Relaxed structures: amorphous SiO2/HfO2 with an oxide layer of 75% Lu and 25% Ta

Each slab has the added oxide between SiO2 below and HfO2 above. Learned potentials melted, quenched and relaxed it. DFT then relaxed only its middle, for up to 12 steps.

A slab (Hf24Lu6O110Si24Ta2), relaxed in r2SCAN:
166
Lattice="10.5 0 0 0 10.5 0 0 0 29" pbc="T T F"
O 6.88 1.986 5.318
O 9.453 3.037 5.307
O 0.9 5.006 5.411
O 8.8 5.603 5.532
O 7.811 8.13 5.553
O 8.746 0.333 5.691
O 3.539 5.602 5.709
O 6.226 5.941 5.811
Si 8.409 1.913 5.894
Si 9.922 4.499 5.927
O 1.839 7.519 5.921
O 4.389 0.881 5.97
O 4.967 3.49 6.016
Si 5.539 1.998 6.24
Si 2.026 5.938 6.175
Si 7.684 6.596 6.154
O 10.185 8.838 6.24
O 2.057 10.131 6.222
Si 4.941 5.082 6.327
Si 8.664 9.329 6.301
Si 1.22 8.806 6.664
Si 3.386 0.126 7.011
O 8.416 2.32 7.465
O 10.035 4.465 7.556
O 3.985 9.291 7.697
O 5.978 1.661 7.786
O 1.813 5.718 7.775
O 7.998 6.759 7.768
O 8.048 9.364 7.821
O 4.933 5.23 7.931
O 3.024 1.074 8.255
O 1.264 8.725 8.286
O 1.68 3.224 8.353
Si 0.859 4.606 8.47
O 5.887 7.891 8.48
Si 7.259 2.281 8.58
Si 7.469 8.053 8.62
Si 4.512 8.521 8.998
Si 2.864 2.422 9.132
O 6.831 3.754 9.11
Si 5.35 4.401 9.227
O 4.246 3.231 9.308
Si 0.609 9.016 9.732
O 7.687 1.418 9.846
O 3.754 7.38 9.916
O 0.524 4.936 10.011
O 9.711 9.696 9.968
O 7.792 7.792 10.132
O 4.939 9.677 10.113
O 5.375 5.36 10.521
O 0.277 7.543 10.501
O 1.731 9.819 10.632
O 2.488 2.214 10.699
Si 0.147 6.045 11.123
Si 4.589 6.628 11.136
Si 7.571 1.13 11.406
Si 5.679 9.333 11.501
O 7.234 9.986 11.51
Lu 8.951 8.492 11.613
O 9.207 5.826 11.812
O 5.606 7.739 11.777
O 6.237 1.79 12.059
O 8.805 1.834 12.194
Si 1.423 10.127 12.199
Si 2.536 2.371 12.3
O 1.189 6.1 12.338
O 3.736 6.022 12.362
O 10.33 9.963 12.525
O 1.408 1.25 12.703
O 5.001 10.077 12.755
O 2.236 3.839 12.87
O 3.886 1.946 13.067
Lu 8.611 4.162 13.104
Si 2.421 5.439 13.105
O 2.34 9.198 13.089
Si 5.249 1.115 13.162
Ta 9.794 0.958 13.856
O 8.229 10.395 13.916
O 6.683 4.072 14.018
O 9.957 2.916 14.206
O 10.174 7.591 14.476
O 2.339 5.927 14.648
O 5.83 1.088 14.687
Lu 1.637 8.261 14.776
O 6.272 7.356 14.949
O 0.567 10.457 14.916
O 8.793 5.296 15.081
Hf 6.781 5.408 15.433
O 9.048 1.294 15.816
Hf 7.431 10.461 15.785
Lu 5.431 2.539 16.169
O 3.391 2.972 16.162
Hf 9.492 7.229 16.218
O 3.469 8.286 16.203
Lu 9.508 3.521 16.326
O 4.865 5.628 16.321
Ta 5.218 7.666 16.5
O 8.803 9.206 16.459
Lu 2.799 5.08 16.664
Hf 0.007 0.104 16.848
O 7.034 3.845 16.874
O 0.683 8.387 16.927
O 6.006 9.422 16.915
O 7.585 6.632 17.073
O 0.563 2.186 17.236
O 0.029 5.607 17.201
O 2.027 0.058 17.277
O 6.933 1.241 17.299
Hf 2.752 1.908 17.815
Hf 2.558 8.787 18.12
O 4.74 1.799 18.179
O 2.449 6.722 18.155
O 2.23 3.773 18.285
O 5.359 7.282 18.347
O 9.091 3.283 18.578
O 9.574 0.191 18.678
Hf 5.83 0.029 18.777
Hf 7.196 3.135 18.825
Hf 0.606 6.61 18.946
O 9.236 7.509 18.949
O 4.05 9.729 18.927
Hf 7.178 6.875 19.002
Hf 0.529 3.15 19.251
O 1.663 1.605 19.715
O 6.997 4.977 19.669
O 1.105 8.576 19.661
O 7.221 8.878 19.701
O 6.927 1.429 19.828
O 0.937 4.99 19.913
Hf 9.411 9.346 19.907
O 0.198 3.253 21.412
O 5.449 3.257 21.42
O 0.197 6.756 21.412
O 5.449 6.758 21.419
O 0.199 10.257 21.416
O 5.45 10.26 21.419
O 2.729 3.259 21.607
O 7.978 3.26 21.613
O 2.728 6.757 21.612
O 7.978 6.761 21.619
O 2.73 10.256 21.61
O 7.979 10.262 21.614
Hf 1.614 1.507 21.893
Hf 6.863 1.51 21.903
Hf 1.616 5.006 21.894
Hf 6.866 5.01 21.904
Hf 1.616 8.507 21.895
Hf 6.867 8.511 21.902
Hf 4.2 3.257 23.003
Hf 9.454 3.257 23
Hf 4.202 6.756 23.004
Hf 9.456 6.758 23.003
Hf 4.202 10.257 23.002
Hf 9.453 10.259 23.002
O 0.251 1.508 23.372
O 3.057 1.51 23.419
O 5.499 1.507 23.379
O 8.308 1.511 23.427
O 0.252 5.005 23.369
O 3.057 5.007 23.424
O 5.5 5.009 23.378
O 8.31 5.008 23.43
O 0.252 8.502 23.371
O 3.057 8.508 23.425
O 5.5 8.507 23.375
O 8.31 8.513 23.429

A slab (Hf24Lu6O110Si24Ta2), relaxed in r2SCAN:
166
Lattice="10.5 0 0 0 10.5 0 0 0 30" pbc="T T F"
O 8.882 0.385 5.389
O 0.942 1.291 5.483
O 3.593 0.827 5.616
O 0.524 9.231 5.612
O 6.196 0.616 5.702
O 0.556 6.672 5.843
Si 10.387 0.167 5.969
O 2.601 3.229 6.124
Si 7.65 1.052 6.235
Si 2.325 1.642 6.225
O 7.774 2.646 6.182
O 9.667 4.363 6.34
O 2.803 8.039 6.348
O 5.389 7.23 6.531
Si 1.197 8.036 6.464
Si 4.857 0.524 6.6
O 7.023 5.058 6.605
O 4.294 5.002 6.936
Si 0.125 5.529 6.91
Si 8.195 3.984 6.961
Si 5.708 5.776 7.193
Si 4.173 8.086 7.209
Si 2.924 4.26 7.34
O 4.696 9.592 7.301
O 10.269 0.291 7.579
O 1.544 5.079 7.57
O 7.701 0.554 7.787
O 2.305 1.253 7.828
O 4.858 1.587 7.858
O 9.619 6.216 8.004
O 0.794 8.129 8.062
O 8.791 8.791 8.484
Si 8.999 10.402 8.489
O 8.339 3.732 8.558
Si 3.509 1.893 8.735
O 3.242 3.494 8.745
O 3.883 7.493 8.702
Si 9.894 7.629 8.74
O 5.988 5.991 8.78
O 6.368 2.479 9.753
Si 7.578 3.525 9.98
O 8.998 0.293 10.074
O 3.901 1.607 10.296
Si 6.289 6.273 10.344
Si 3.636 7.397 10.29
O 10.094 7.38 10.325
O 2.164 6.866 10.702
O 7.087 7.606 10.727
O 0.63 1.655 10.798
O 7.099 4.881 10.755
O 3.845 8.939 10.764
Si 5.499 1.721 10.921
O 8.631 2.803 11.02
O 4.761 6.422 10.952
Si 9.601 1.465 11.149
O 5.987 0.165 11.174
Si 0.727 6.981 11.447
Lu 7.807 9.323 11.686
O 5.718 2.597 12.224
O 0.388 5.58 12.191
Lu 2.067 2.075 12.298
O 0.674 8.277 12.422
Ta 4.443 9.722 12.376
O 9.079 0.715 12.528
O 3.766 0.831 12.725
O 0.076 2.892 13.121
O 2.599 3.946 13.129
Si 10.298 4.513 13.311
O 3.058 8.827 13.27
O 6.064 9.21 13.311
O 1.097 0.228 13.443
Lu 7.345 3.217 13.387
O 8.741 4.753 13.463
O 8.369 8.264 13.508
Si 1.491 9.132 13.556
O 6.228 6.665 14.131
Si 6.91 8.121 14.209
Ta 9.961 1.139 14.446
Si 2.343 4.599 14.548
O 0.653 4.804 14.749
O 8.336 2.019 14.875
O 1.161 8.479 14.985
O 2.997 5.956 15.069
O 6.525 3.804 15.274
O 9.527 10.168 15.35
O 3.09 0.82 15.633
O 0.679 1.948 15.746
O 2.83 3.491 15.689
Lu 9.579 8.038 15.703
Hf 6.769 5.686 15.752
O 7.145 8.424 15.784
O 4.075 8.566 15.756
O 8.678 6.042 15.957
Si 2.233 2.024 16.218
Hf 2.492 7.449 16.357
O 6.014 0.514 16.529
Hf 7.14 2.372 16.828
O 0.579 6.852 16.822
Hf 4.137 10.092 16.853
Hf 10.187 5.054 16.968
O 5.593 5.778 17.296
Hf 7.183 9.616 17.546
O 8.735 3.627 17.572
Lu 3.943 4.212 17.554
O 8.83 8.408 17.714
O 8.2 0.864 17.82
O 2.628 2.172 17.784
O 5.642 3.015 17.782
O 2.467 9.211 17.762
O 3.111 6.28 17.935
O 1.238 4.363 18.055
O 5.416 8.977 18.173
O 9.522 5.781 18.82
Lu 5.234 7.01 18.964
O 10.433 2.139 19.459
Hf 1.856 5.891 19.65
Hf 9.115 7.715 19.572
O 10.42 9.828 19.612
Hf 8.986 0.703 19.66
Hf 1.864 2.677 19.653
Hf 9.344 3.923 19.691
O 3.363 4.236 19.702
Hf 1.872 9.312 19.7
O 7.639 9.558 19.774
O 7.236 6.674 19.93
O 0.694 7.503 19.909
O 3.314 7.735 19.924
O 2.731 0.735 19.964
O 7.846 2.525 20.102
O 0.729 4.338 20.477
O 5.071 2.525 21.141
O 5.055 6.053 21.084
O 5.062 9.573 21.157
O 8.53 4.497 21.534
O 8.507 0.687 21.648
O 8.609 7.896 21.597
Hf 4.048 0.809 21.662
O 2.608 2.611 21.684
Hf 4.124 4.279 21.715
O 2.615 5.993 21.686
O 2.589 9.451 21.724
Hf 4.114 7.834 21.802
Hf 7.008 2.565 21.974
Hf 7.007 6.069 21.973
Hf 7.008 9.566 21.977
O 6.117 0.816 22.599
O 0.093 2.557 22.63
O 6.119 4.317 22.591
O 0.092 6.062 22.633
O 6.117 7.816 22.6
O 0.091 9.56 22.641
Hf 9.529 0.814 23.346
Hf 9.531 4.315 23.333
Hf 9.53 7.815 23.342
O 3.17 0.812 23.519
O 3.172 4.316 23.518
O 3.174 7.815 23.53
Hf 1.843 2.562 23.566
Hf 1.844 6.063 23.568
Hf 1.845 9.56 23.572
O 8.315 2.564 23.693
O 8.313 6.059 23.689
O 8.313 9.56 23.699
O 0.804 0.815 24.415
O 0.804 4.31 24.406
O 0.803 7.809 24.413

A slab (Hf24Lu6O110Si24Ta2), relaxed in r2SCAN:
166
Lattice="10.5 0 0 0 10.5 0 0 0 29" pbc="T T F"
O 8.595 2.858 5.222
O 0.786 3.398 5.398
O 10.207 0.818 5.486
O 5.875 2.416 5.543
O 2.65 5.409 5.561
O 3.262 2.797 5.697
Si 10.053 2.413 5.824
O 3.583 8.041 5.77
O 1.741 9.798 5.762
O 4.184 0.282 5.982
Si 7.246 3.088 6.123
Si 2.167 3.931 6.102
Si 4.482 1.883 6.227
O 9.866 8.601 6.181
O 5.073 6.066 6.334
Si 0.245 10.005 6.296
O 7.181 4.684 6.406
Si 3.532 6.531 6.374
O 7.477 7.368 6.372
Si 3.209 9.513 6.358
Si 6.567 6.095 6.909
Si 8.673 8.107 7.204
O 10.048 2.59 7.434
O 7.49 2.323 7.532
O 2.063 4.099 7.736
O 4.572 2.184 7.817
O 2.935 6.519 7.895
O 0.291 10.341 7.887
O 3.147 9.309 7.96
O 8.343 9.506 7.999
Si 8.811 2.454 8.454
O 6.499 6.269 8.53
O 8.938 7.068 8.474
Si 2.335 5.307 8.807
Si 9.527 10.202 8.896
O 0.842 5.831 9.293
O 9.047 1.136 9.354
Si 4.766 1.609 9.389
O 8.67 3.66 9.505
Si 7.711 6.821 9.52
Si 3.328 9.508 9.516
O 3.523 0.585 9.759
O 6.097 0.876 9.87
O 4.536 8.537 9.97
O 9.886 9.273 10.134
O 3.132 4.952 10.163
O 2.031 8.928 10.265
O 4.559 2.867 10.415
O 7.029 8.002 10.402
O 8.712 5.987 10.544
Si 10.399 5.973 10.587
Si 0.64 8.827 11.023
Si 5.573 8.203 11.141
Si 3.52 3.761 11.244
Ta 8.572 3.774 11.45
O 10.482 4.593 11.438
O 0.365 7.28 11.441
O 8.331 2.028 11.627
Lu 6.849 0.55 11.862
O 2.264 3.059 11.91
O 5.321 6.808 11.911
O 6.953 4.578 11.993
O 5.346 9.308 12.326
O 0.723 9.851 12.261
O 4.287 4.385 12.61
O 8.104 9.531 12.663
Ta 5.711 5.446 13.177
Lu 0.9 3.793 13.303
O 9.264 3.636 13.375
O 8.286 6.867 13.405
O 6.131 1.623 13.541
Si 8.394 8.447 13.764
Si 0.754 9.755 13.852
O 0.354 5.612 14.238
Lu 4.168 8.863 14.162
O 1.992 8.753 14.316
O 9.964 8.813 14.341
O 3.886 0.494 14.454
Hf 8.821 5.207 14.532
O 0.851 0.67 14.578
O 4.741 6.735 14.555
O 6.766 4.956 14.674
Si 5.309 1.284 14.829
O 7.4 8.602 15.08
O 1.964 3.488 15.32
Lu 0.665 7.306 15.499
O 5.978 0.072 15.748
Lu 2.451 1.431 15.682
O 4.804 2.406 15.883
O 2.353 6.161 16.027
O 9.186 6.668 15.98
Si 7.215 9.649 16.283
O 9.067 4.108 16.431
Si 2.315 4.608 16.436
Hf 4.444 6.608 16.531
O 4.064 8.596 16.534
O 8.599 10.327 16.716
O 3.881 4.545 16.936
O 6.236 6.641 17.199
Hf 8.092 5.95 17.402
O 3.268 0.989 17.593
O 0.819 8.391 17.606
O 1.299 4.347 17.708
O 6.51 9.089 17.669
O 0.321 1.202 17.875
Hf 4.954 2.998 17.891
Hf 9.938 3.211 18.027
O 6.547 4.24 18.02
Hf 4.584 9.97 17.984
O 5.876 1.17 18.121
Hf 9.893 9.781 18.162
O 8.716 7.729 18.353
O 9.09 4.928 18.872
O 3.061 6.412 18.863
O 8.411 2.463 19.15
O 3.338 3.123 19.19
Hf 1.799 7.972 19.336
O 3.134 9.503 19.254
Lu 1.969 1.151 19.388
Hf 7.215 8.255 19.485
O 8.37 9.999 19.539
Hf 2.125 4.713 19.639
Hf 7.084 1.054 19.672
Hf 7.416 4.34 19.812
O 0.678 3.04 19.877
O 6.758 6.302 19.931
O 0.57 9.773 19.895
O 5.755 9.804 19.936
O 5.942 2.838 20.044
O 0.78 6.307 20.029
O 3.991 1.086 21.564
O 9.242 1.092 21.558
O 3.987 4.59 21.562
O 9.236 4.592 21.56
O 3.99 8.09 21.565
O 9.239 8.084 21.562
O 1.267 1.085 21.761
O 6.519 1.086 21.751
O 1.265 4.587 21.765
O 6.515 4.586 21.752
O 1.267 8.08 21.763
O 6.516 8.087 21.753
Hf 0.152 2.836 22.046
Hf 5.401 2.836 22.043
Hf 5.401 6.336 22.042
Hf 0.154 9.834 22.045
Hf 5.4 9.837 22.046
Hf 0.151 6.333 22.052
Hf 2.738 1.084 23.15
Hf 7.988 1.086 23.142
Hf 7.985 4.585 23.143
Hf 7.986 8.085 23.144
Hf 2.739 4.584 23.151
Hf 2.738 8.083 23.152
O 4.031 2.835 23.516
O 9.279 2.838 23.515
O 4.034 6.336 23.519
O 9.28 6.335 23.523
O 4.032 9.838 23.522
O 9.28 9.839 23.512
O 1.59 2.834 23.576
O 6.838 2.836 23.569
O 1.591 6.333 23.583
O 6.839 6.337 23.568
O 1.589 9.832 23.575
O 6.839 9.837 23.57

A slab (Hf24Lu6O110Si24Ta2), relaxed in r2SCAN:
166
Lattice="10.5 0 0 0 10.5 0 0 0 29" pbc="T T F"
O 8.186 3.61 5.144
O 2.804 2.815 5.162
O 5.684 2.677 5.31
O 4.209 0.537 5.373
O 9.304 6.249 5.4
O 7.726 0.898 5.527
O 0.268 4.088 5.483
O 0.856 7.983 5.585
Si 4.201 2.12 5.735
Si 7.235 2.443 5.818
Si 9.264 4.665 5.817
O 8.827 8.846 5.826
O 6.186 9.282 5.806
O 3.549 8.567 5.893
Si 1.425 3.113 6.054
Si 9.853 7.605 6.136
Si 4.667 9.713 6.194
Si 7.643 9.903 6.219
O 0.707 1.694 6.448
Si 2.077 8.446 6.568
O 1.689 9.894 7.173
O 4.124 2.274 7.341
O 7.365 2.613 7.44
O 1.978 3.761 7.439
O 8.797 4.752 7.371
Si 0.971 0.713 7.73
O 2.145 7.383 7.801
O 10.065 7.369 7.762
O 4.688 10.034 7.782
O 7.71 10.076 7.83
Si 2.926 2.761 8.308
Si 7.881 3.848 8.358
O 10.11 0.345 8.493
O 1.993 1.491 8.738
Si 0.854 7.152 8.766
Si 8.706 10.406 9.056
O 6.633 4.439 9.153
O 0.667 5.616 9.389
Si 4.568 9.947 9.395
O 9.05 3.724 9.527
O 3.478 3.497 9.59
O 8.134 1.089 9.994
O 4.083 8.525 9.993
O 6.038 10.166 10.029
O 0.954 8.027 10.12
O 9.167 9.246 10.111
O 3.642 0.541 10.172
Si 10.252 4.522 10.251
Lu 5.267 3.719 10.511
O 7.12 7.475 10.82
O 0.945 0.042 10.887
Si 6.867 0.733 10.932
O 0.594 3.31 10.919
Si 0.083 9.169 10.905
Si 2.478 0.448 11.329
O 6.116 2.026 11.377
O 9.722 5.477 11.501
Si 3.828 8.35 11.61
O 3.121 6.961 11.829
Si 6.804 8.549 11.939
O 2.374 1.847 12.139
O 5.693 5.087 12.109
Lu 7.715 5.924 12.089
O 7.385 10.12 12.094
O 2.959 9.631 12.173
Lu 1.213 6.464 12.338
Si 1.279 3.065 12.386
O 5.255 8.515 12.433
O 10.374 8.602 12.403
O 1.827 4.507 12.824
O 7.644 7.842 13.216
O 0.213 2.469 13.498
Lu 8.958 9.587 13.826
O 5.249 2.964 13.924
Ta 5.175 4.843 13.945
O 7.046 5.505 14.325
O 1.602 7.165 14.35
O 4.353 6.478 14.508
O 8.813 1.055 14.738
Si 9.923 2.281 14.911
Lu 6.224 7.614 15.032
O 3.42 4.156 15.073
O 7.216 9.517 15.078
O 2.243 9.754 15.125
O 9.053 3.601 15.306
Si 1.258 8.462 15.281
O 4.309 0.888 15.52
O 10.194 8.846 15.464
Ta 4.634 2.779 15.831
Hf 2.726 6.005 15.852
O 4.614 8.733 15.854
O 5.557 4.587 15.992
Si 3.624 10.001 15.955
O 0.363 1.722 16.121
Hf 7.346 0.5 16.293
O 6.621 2.418 16.29
Hf 7.489 4.392 16.279
O 1.224 5.011 16.578
O 1.603 7.791 16.711
O 6.502 7.132 17.128
O 3.82 2.93 17.495
O 9.227 6.408 17.462
O 3.713 6.565 17.59
O 3.487 9.97 17.593
O 8.827 10.452 17.571
O 6.26 10.031 17.667
Hf 10.328 8.18 17.836
Hf 10.488 1.228 18.024
O 9.574 3.11 17.991
Hf 5.099 8.333 17.973
Hf 0.058 4.954 18.169
O 7.211 4.476 18.259
O 0.834 9.833 18.512
O 0.854 6.87 18.947
O 1.677 1.657 18.989
Lu 7.72 6.576 19.13
O 6.874 1.476 19.298
Hf 3.153 3.071 19.342
O 1.692 4.51 19.26
Hf 7.595 10.097 19.343
Hf 8.081 3.014 19.411
Hf 2.77 6.345 19.366
Hf 2.64 10.306 19.365
O 6.418 8.354 19.541
O 9.07 8.413 19.484
O 3.655 8.331 19.678
O 9.354 1.279 19.828
O 3.985 1.253 19.888
O 4.119 4.843 19.868
O 9.211 4.88 19.878
O 2.788 3.068 21.473
O 8.038 3.076 21.476
O 2.793 6.574 21.472
O 8.041 6.572 21.478
O 2.791 10.079 21.476
O 8.042 10.073 21.477
O 0.066 3.074 21.672
O 5.316 3.071 21.67
O 0.069 6.572 21.666
O 5.319 6.574 21.674
O 0.068 10.072 21.674
O 5.321 10.073 21.667
Hf 4.202 1.321 21.96
Hf 9.454 1.322 21.96
Hf 4.205 4.822 21.956
Hf 9.452 4.823 21.961
Hf 4.206 8.324 21.958
Hf 9.454 8.322 21.961
Hf 1.54 3.071 23.06
Hf 6.787 3.071 23.06
Hf 1.54 6.571 23.055
Hf 6.791 6.572 23.063
Hf 1.54 10.072 23.062
Hf 6.79 10.072 23.06
O 2.833 1.324 23.436
O 8.082 1.325 23.431
O 2.835 4.822 23.426
O 8.084 4.824 23.436
O 2.834 8.324 23.428
O 8.085 8.322 23.434
O 0.391 1.323 23.488
O 5.64 1.322 23.486
O 0.393 4.825 23.486
O 5.642 4.822 23.485
O 0.394 8.32 23.486
O 5.643 8.326 23.488

A slab (Hf24Lu6O110Si24Ta2), relaxed in r2SCAN:
166
Lattice="10.5 0 0 0 10.5 0 0 0 29" pbc="T T F"
O 7.322 1.73 5.11
O 6.641 9.567 5.19
O 9.236 10.458 5.219
O 0.609 8.67 5.335
O 7.77 4.581 5.428
O 7.495 7.1 5.376
O 1.306 0.767 5.579
O 10.034 6.24 5.641
Si 7.697 0.242 5.662
O 2.22 6.694 5.835
O 4.83 7.526 5.778
Si 6.352 8.117 5.922
Si 0.179 10.134 5.873
O 3.028 2.708 6.049
Si 7.357 3.101 6.017
Si 8.454 5.959 6.018
O 4.219 4.967 6.138
Si 0.727 7.261 6.136
Si 3.73 6.478 6.402
O 5.844 3.1 6.634
Si 1.938 1.7 6.751
Si 4.263 3.494 6.805
O 8.655 2.882 6.945
O 7.672 0.173 7.296
O 6.643 8.289 7.505
O 0.143 10.117 7.504
O 0.671 2.4 7.552
O 8.443 6.073 7.651
O 0.541 7.594 7.736
O 2.887 0.908 7.837
O 3.634 6.554 8
Si 9.725 2.888 8.133
Si 7.491 9.409 8.305
O 3.903 3.24 8.397
Si 0.024 8.908 8.584
O 10.012 4.357 8.767
O 8.913 8.819 8.796
Si 3.573 1.764 9.005
Si 9.079 5.608 9.053
O 9.04 2.067 9.386
O 4.913 1.056 9.45
Si 3.925 6.536 9.633
O 6.702 9.717 9.645
O 5.524 6.329 9.848
O 7.797 5.081 9.869
O 0.707 9.468 9.933
O 9.884 6.681 9.999
O 2.522 1.774 10.214
O 3.191 5.295 10.434
O 3.567 7.952 10.368
Si 5.833 0.253 10.484
Si 6.812 6.02 10.74
Si 8.416 1.757 10.863
O 6.83 1.405 11.064
O 9.11 0.325 11.217
O 7.675 7.342 11.2
Si 10.446 9.949 11.286
Si 9.277 7.122 11.475
O 4.958 9.951 11.57
Si 2.008 1.905 11.708
Si 4.007 8.597 11.837
O 8.671 2.958 11.922
O 1.649 3.484 11.877
Si 2.759 4.752 11.929
O 0.95 0.603 12.031
O 10.008 8.523 11.983
O 6.591 5.115 12.056
O 9.439 5.839 12.461
O 4.872 7.51 12.648
O 2.115 5.946 12.75
O 2.736 9.129 12.674
O 4.036 4.171 12.81
O 3.081 1.537 12.853
Ta 8.094 4.255 13.243
Lu 5.25 5.796 13.669
Hf 2.097 0.02 13.997
Lu 4.662 2.39 14.036
O 6.648 3.354 13.995
Lu 0.582 5.672 14.097
O 9.587 4.012 14.399
O 7.407 5.94 14.351
O 9.92 7.261 14.771
O 0.797 1.238 15.012
O 3.74 0.403 15.128
O 1.645 9.275 15.55
O 3.831 3.099 15.72
Ta 8.401 6.856 15.736
O 4.522 5.726 15.769
O 1.527 4.803 15.859
Lu 0.108 3.01 16.127
O 4.307 8.258 16.347
Lu 10.344 10.265 16.485
O 9.185 1.529 16.686
O 8.889 5.374 16.708
O 6.65 7.152 16.66
O 8.81 8.584 16.744
Hf 3.229 9.794 16.686
Si 5.066 6.908 16.752
Hf 3.188 4.415 16.916
O 1.708 0.21 17.903
O 1.849 3.063 17.878
O 4.356 0.143 18.228
O 4.579 6.422 18.23
O 4.353 3.307 18.422
O 9.937 3.508 18.388
O 10.013 6.886 18.569
O 9.619 10.238 18.598
Hf 3.083 1.693 18.716
Lu 8.558 1.806 18.7
Hf 8.75 5.167 18.736
Hf 8.594 8.424 18.783
O 7.307 3.799 18.954
O 6.739 9.01 19.181
O 7.489 6.618 19.417
O 6.738 1.393 19.694
O 1.815 5.179 19.728
O 1.708 8.63 19.791
Hf 5.665 3.262 19.928
Hf 0.743 3.467 19.938
Hf 5.572 6.925 19.943
Hf 5.495 10.342 19.918
Hf 0.632 10.321 19.966
Hf 0.827 6.885 20.064
O 1.767 1.631 20.181
O 9.795 1.675 20.449
O 4.354 1.625 20.45
O 4.911 5.107 20.505
O 9.814 5.057 20.491
O 4.538 8.573 20.501
O 9.716 8.629 20.518
O 0.471 3.358 22.112
O 5.72 3.363 22.105
O 0.473 6.864 22.11
O 5.721 6.86 22.103
O 0.473 10.36 22.115
O 5.722 10.36 22.105
O 3.191 3.361 22.297
O 8.445 3.362 22.304
O 3.195 6.862 22.304
O 8.444 6.864 22.299
O 3.194 10.364 22.297
O 8.447 10.361 22.305
Hf 4.311 1.613 22.584
Hf 9.562 1.612 22.596
Hf 4.308 5.111 22.586
Hf 9.558 5.114 22.59
Hf 4.311 8.613 22.584
Hf 9.563 8.611 22.595
Hf 1.724 3.36 23.694
Hf 6.972 3.361 23.691
Hf 1.724 6.861 23.695
Hf 6.971 6.861 23.689
Hf 1.729 10.361 23.696
Hf 6.974 10.36 23.691
O 0.43 1.613 24.072
O 2.874 1.611 24.113
O 5.678 1.614 24.058
O 8.119 1.611 24.117
O 0.427 5.115 24.063
O 2.869 5.107 24.115
O 5.674 5.112 24.061
O 8.117 5.114 24.114
O 0.432 8.61 24.07
O 2.875 8.614 24.114
O 5.679 8.612 24.059
O 8.12 8.609 24.118
